Relaxed surfaces of GdZrB4 (P6/mmm)

Miller indices refer to the conventional cell with roughly a = 3.2 Å, c = 7.5 Å. A slab's termination, or an adsorbate's site, needn't be the most stable one. Unless it was free, the lattice is the bulk crystal's, which may come from another functional.

A (0001) slab (16 B, 4 Gd and 4 Zr atoms, net moment 1.5 μB), relaxed in r2SCAN:
24
Lattice="3.219 0 0 0 5.5754 0 0 0 30.4847" pbc="T T F"
Gd 0 0 7.87
B 1.609 0.953 9.724
B 0 1.869 9.733
B 0 3.706 9.733
B 1.609 4.622 9.724
Zr 0 0 11.467
Zr 1.609 2.788 11.47
B 1.609 0.935 13.213
B 0 1.863 13.213
B 0 3.713 13.213
B 1.609 4.641 13.213
Gd 0 0 15.225
Gd 1.609 2.788 15.26
B 1.609 0.925 17.272
B 0 1.853 17.271
B 0 3.723 17.271
B 1.609 4.65 17.272
Zr 0 0 19.015
Zr 1.609 2.788 19.017
B 1.609 0.919 20.752
B 0 1.834 20.761
B 0 3.741 20.761
B 1.609 4.657 20.752
Gd 1.609 2.788 22.615

A (0001) slab (8 B, 2 Gd and 2 Zr atoms, net moment 0.3 μB), relaxed in r2SCAN with the first 6 atoms held:
12
Lattice="3.219 0 0 -1.6095 2.7877 0 0 0 28.4564" pbc="T T F"
Zr 0 0 11.466
B 1.609 0.929 13.214
B 0 1.858 13.214
Gd 0 0 15.242
B 1.609 0.929 17.271
B 0 1.858 17.271
Gd 0 0 7.823
B 1.609 0.929 9.709
B 0 1.858 9.709
Zr 0 0 19.067
B 1.609 0.929 20.667
B 0 1.858 20.667

A (10-12) slab (40 B, 10 Gd and 10 Zr atoms), relaxed in r2SCAN:
60
Lattice="3.219 0 0 0 18.7748 0 0 0 25.2653" pbc="T T F"
B 1.609 3.931 7.966
Gd 0 6.159 7.961
B 1.609 13.318 7.966
Gd 0 15.547 7.961
B 0 8.934 8.083
B 0 18.322 8.083
Zr 1.609 1.371 8.171
Zr 1.609 10.758 8.171
B 0 3.393 8.412
B 0 12.78 8.412
B 1.609 8.335 8.649
B 1.609 17.722 8.649
B 0 2.217 9.949
B 0 11.604 9.949
B 1.609 7.135 10.064
B 1.609 16.522 10.064
Gd 1.609 4.459 10.414
Gd 1.609 13.846 10.414
Zr 0 9.096 10.459
Zr 0 18.484 10.459
B 1.609 1.681 10.672
B 1.609 11.068 10.672
B 0 6.59 10.802
B 0 15.977 10.802
B 1.609 0.586 12.202
B 1.609 9.974 12.202
B 0 5.488 12.317
B 0 14.876 12.317
Gd 0 2.765 12.633
Zr 1.609 7.458 12.633
Gd 0 12.152 12.633
Zr 1.609 16.846 12.633
B 0 0.041 12.949
B 0 9.428 12.949
B 1.609 4.943 13.064
B 1.609 14.33 13.064
B 0 8.327 14.464
B 0 17.715 14.464
B 1.609 3.848 14.594
B 1.609 13.236 14.594
Zr 0 5.82 14.807
Zr 0 15.208 14.807
Gd 1.609 1.071 14.851
Gd 1.609 10.458 14.851
B 1.609 7.782 15.202
B 1.609 17.169 15.202
B 0 3.312 15.317
B 0 12.7 15.317
B 1.609 6.582 16.616
B 1.609 15.969 16.616
B 0 2.136 16.853
B 0 11.524 16.853
Zr 1.609 4.159 17.095
Zr 1.609 13.546 17.095
B 0 5.982 17.182
B 0 15.37 17.182
B 1.609 1.598 17.299
Gd 0 8.757 17.304
B 1.609 10.986 17.299
Gd 0 18.145 17.304

A (10-13) slab (48 B, 12 Gd and 12 Zr atoms), relaxed in r2SCAN:
72
Lattice="3.219 0 0 0 22.5371 0 0 0 26.5902" pbc="T T F"
Gd 0 5.492 7.689
B 1.609 19.039 8.232
B 0 7.966 8.269
Zr 0 20.787 8.6
B 1.609 7.264 8.712
Zr 1.609 9.707 8.704
B 0 18.386 8.704
B 0 0.748 8.907
B 1.609 12.219 8.98
B 1.609 0.205 9.2
B 0 11.601 9.327
Gd 0 14.381 9.343
Gd 1.609 3.035 9.422
B 1.609 5.763 9.805
B 0 17.003 9.884
B 0 5.059 10.389
B 1.609 16.299 10.457
B 1.609 21.338 10.527
Zr 0 7.597 10.618
B 0 10.15 10.612
Zr 1.609 18.8 10.573
B 0 20.697 11.145
B 1.609 9.478 11.209
Gd 0 0.944 11.415
Gd 1.609 12.234 11.466
B 0 3.654 11.607
B 1.609 14.918 11.627
B 1.609 2.968 12.229
B 0 14.247 12.258
Zr 1.609 5.502 12.397
Zr 0 16.77 12.383
B 0 19.328 12.443
B 1.609 8.081 12.49
B 0 7.395 13.109
B 1.609 18.641 13.061
Gd 0 10.131 13.334
Gd 1.609 21.384 13.256
B 1.609 1.583 13.482
B 0 12.875 13.529
B 0 0.898 14.1
B 1.609 12.187 14.147
Zr 0 3.476 14.194
Zr 1.609 14.745 14.207
B 1.609 17.268 14.332
B 0 6.01 14.362
B 1.609 5.324 14.983
B 0 16.597 14.963
Gd 0 19.282 15.124
Gd 1.609 8.034 15.175
B 1.609 10.818 15.445
B 0 22.037 15.382
Zr 1.609 1.381 15.972
Zr 0 12.716 16.017
B 1.609 21.366 15.978
B 0 10.177 16.063
B 0 15.216 16.133
B 1.609 3.919 16.201
B 1.609 14.512 16.706
B 0 3.215 16.785
Gd 0 5.943 17.168
Gd 1.609 17.134 17.247
B 1.609 19.914 17.263
B 0 8.774 17.39
B 0 19.297 17.61
B 1.609 8.231 17.683
B 0 1.714 17.878
B 1.609 13.129 17.887
Zr 0 21.809 17.886
Zr 1.609 10.729 17.99
B 1.609 1.012 18.321
B 0 12.477 18.358
Gd 1.609 3.486 18.902

A (11-24) slab (72 B, 18 Gd and 18 Zr atoms), relaxed in r2SCAN:
108
Lattice="5.5754 0 0 0 19.848 0 0 0 25.3608" pbc="T T F"
Gd 0 5.992 7.681
Gd 0 15.916 7.681
Zr 0 0.782 7.856
Zr 0 10.706 7.856
B 0.796 3.075 7.951
B 4.78 3.075 7.951
B 0.796 12.999 7.951
B 4.78 12.999 7.951
B 0.843 8.417 8.118
B 4.732 8.417 8.118
B 0.843 18.341 8.118
B 4.732 18.341 8.118
B 1.881 2.093 8.887
B 3.695 2.093 8.887
Gd 2.788 4.727 8.884
B 1.881 12.017 8.887
B 3.695 12.017 8.887
Gd 2.788 14.651 8.884
Zr 2.788 9.639 8.996
Zr 2.788 19.563 8.996
B 1.846 7.324 9.096
B 3.73 7.324 9.096
B 1.846 17.248 9.096
B 3.73 17.248 9.096
B 0.915 1.073 10.166
B 4.66 1.073 10.166
B 0.915 10.997 10.166
B 4.66 10.997 10.166
Gd 0 3.705 10.283
B 0.929 6.242 10.288
B 4.647 6.242 10.288
Gd 0 13.629 10.283
B 0.929 16.166 10.288
B 4.647 16.166 10.288
Zr 0 8.625 10.352
Zr 0 18.549 10.352
B 1.872 0.029 11.366
B 3.704 0.029 11.366
Gd 2.788 2.62 11.429
B 1.872 9.953 11.366
B 3.704 9.953 11.366
Gd 2.788 12.544 11.429
B 1.869 5.195 11.504
B 3.707 5.195 11.504
Zr 2.788 7.56 11.46
B 1.869 15.119 11.504
B 3.707 15.119 11.504
Zr 2.788 17.484 11.46
B 0.942 8.906 12.622
B 4.634 8.906 12.622
B 0.942 18.83 12.622
B 4.634 18.83 12.622
Gd 0 1.571 12.68
B 0.942 4.16 12.739
B 4.634 4.16 12.739
Zr 0 6.533 12.68
Gd 0 11.495 12.68
B 0.942 14.084 12.739
B 4.634 14.084 12.739
Zr 0 16.457 12.68
Gd 2.788 0.522 13.932
Zr 2.788 5.506 13.901
B 1.869 7.871 13.856
B 3.707 7.871 13.856
Gd 2.788 10.446 13.932
Zr 2.788 15.43 13.901
B 1.869 17.795 13.856
B 3.707 17.795 13.856
B 1.872 3.113 13.995
B 3.704 3.113 13.995
B 1.872 13.037 13.995
B 3.704 13.037 13.995
Zr 0 4.441 15.009
Zr 0 14.365 15.009
B 0.929 6.824 15.073
B 4.647 6.824 15.073
Gd 0 9.361 15.078
B 0.929 16.748 15.073
B 4.647 16.748 15.073
Gd 0 19.285 15.078
B 0.915 2.069 15.194
B 4.66 2.069 15.194
B 0.915 11.993 15.194
B 4.66 11.993 15.194
B 1.846 5.742 16.265
B 3.73 5.742 16.265
B 1.846 15.666 16.265
B 3.73 15.666 16.265
Zr 2.788 3.427 16.365
Zr 2.788 13.351 16.365
B 1.881 1.049 16.474
B 3.695 1.049 16.474
Gd 2.788 8.339 16.477
B 1.881 10.973 16.474
B 3.695 10.973 16.474
Gd 2.788 18.263 16.477
B 0.843 4.649 17.243
B 4.732 4.649 17.243
B 0.843 14.573 17.243
B 4.732 14.573 17.243
B 0.796 0.067 17.409
B 4.78 0.067 17.409
B 0.796 9.991 17.409
B 4.78 9.991 17.409
Zr 0 2.36 17.504
Zr 0 12.284 17.504
Gd 0 7.074 17.68
Gd 0 16.998 17.68
